Relaxed crystal structures

ZrO2 (I41/amd), relaxed in r2SCAN:
{"group": "I4_1/amd", "origin": 1, "cell": {"a": 4.014, "c": 10.695}, "sites": [["Zr", "4a", 0, 0, 0], ["O", "8e", 0, 0, 0.2014]]}

Ga2ZrO5 (Cmcm), relaxed in r2SCAN:
{"group": "Cmcm", "cell": {"a": 3.688, "b": 9.927, "c": 10.558}, "sites": [["Zr", "4c", 0, 0.1841, 0.25], ["Ga", "8f", 0, 0.1356, 0.5489], ["O", "4c", 0, 0.7684, 0.25], ["O", "8f", 0, 0.0409, 0.1147], ["O", "8f", 0, 0.3063, 0.0672]]}

HfZrO4 (Cmmm), relaxed in r2SCAN:
{"group": "Cmmm", "cell": {"a": 6.871, "b": 6.856, "c": 3.239}, "sites": [["Zr", "2a", 0, 0, 0], ["Hf", "2c", 0.5, 0, 0.5], ["O", "4g", 0.3065, 0, 0], ["O", "4j", 0, 0.1957, 0.5]]}

ZrO2 (Pbca), relaxed in r2SCAN:
{"group": "Pbca", "cell": {"a": 9.986, "b": 5.778, "c": 5.552}, "sites": [["Zr", "8c", 0.1298, 0.0931, 0.8519], ["O", "8c", 0.0147, 0.1553, 0.17], ["O", "8c", 0.232, 0.124, 0.5241]]}

Sc2ZrO5 (Cmcm), relaxed in r2SCAN:
{"group": "Cmcm", "cell": {"a": 3.937, "b": 10.427, "c": 10.536}, "sites": [["Zr", "4c", 0, 0.186, 0.25], ["Sc", "8f", 0, 0.1385, 0.5593], ["O", "4c", 0, 0.7568, 0.25], ["O", "8f", 0, 0.0464, 0.1161], ["O", "8f", 0, 0.3013, 0.0762]]}

HfZr3O8 (P-4m2), relaxed in r2SCAN:
{"group": "P-4m2", "cell": {"a": 4.008, "c": 10.66}, "sites": [["Hf", "1a", 0, 0, 0], ["Zr", "1c", 0.5, 0.5, 0.5], ["Zr", "2g", 0, 0.5, 0.2486], ["O", "2e", 0, 0, 0.1995], ["O", "2f", 0.5, 0.5, 0.2978], ["O", "2g", 0, 0.5, 0.0464], ["O", "2g", 0, 0.5, 0.4509]]}

HfZrO4 (Pmma), relaxed in r2SCAN:
{"group": "Pmma", "cell": {"a": 4.003, "b": 4.003, "c": 10.623}, "sites": [["Hf", "2e", 0.25, 0, 0.1236], ["Zr", "2f", 0.25, 0.5, 0.3736], ["O", "2e", 0.25, 0, 0.324], ["O", "2e", 0.25, 0, 0.9232], ["O", "2f", 0.25, 0.5, 0.5767], ["O", "2f", 0.25, 0.5, 0.1706]]}

HfZrO4 (P21), relaxed in r2SCAN:
{"group": "P2_1", "cell": {"a": 5.133, "b": 5.205, "c": 5.311, "beta": 99.41}, "sites": [["Zr", "2a", 0.2237, 0.0427, 0.0409], ["Hf", "2a", 0.7761, 0.9588, 0.4588], ["O", "2a", 0.0516, 0.7423, 0.2735], ["O", "2a", 0.9492, 0.2575, 0.2301], ["O", "2a", 0.4324, 0.1696, 0.4072], ["O", "2a", 0.5721, 0.8378, 0.0947]]}

HfZrO4 (Pc), relaxed in r2SCAN:
{"group": "Pc", "cell": {"a": 5.052, "b": 5.266, "c": 5.079, "beta": 89.7}, "sites": [["Zr", "2a", 0.267, 0.7808, 0.25], ["Hf", "2a", 0.7336, 0.2821, 0.2505], ["O", "2a", 0.0706, 0.1175, 0.113], ["O", "2a", 0.933, 0.6151, 0.1059], ["O", "2a", 0.5421, 0.981, 0.0018], ["O", "2a", 0.4669, 0.4805, 0]]}

HfZrO4 (P21/c), relaxed in r2SCAN:
{"group": "P2_1/c", "cell": {"a": 10.054, "b": 5.249, "c": 5.081, "beta": 89.81}, "sites": [["Zr", "4e", 0.8834, 0.0339, 0.2535], ["Hf", "4e", 0.3855, 0.0353, 0.2458], ["O", "4e", 0.9781, 0.739, 0.4977], ["O", "4e", 0.4768, 0.7383, 0.0022], ["O", "4e", 0.7883, 0.3751, 0.1303], ["O", "4e", 0.2911, 0.373, 0.3755]]}

HfZrO4 (P2/c), relaxed in r2SCAN:
{"group": "P2/c", "cell": {"a": 4.946, "b": 5.734, "c": 5.229, "beta": 89.44}, "sites": [["Zr", "2e", 0, 0.1842, 0.25], ["Hf", "2f", 0.5, 0.6804, 0.25], ["O", "4g", 0.2754, 0.3957, 0.427], ["O", "4g", 0.2263, 0.8946, 0.4219]]}
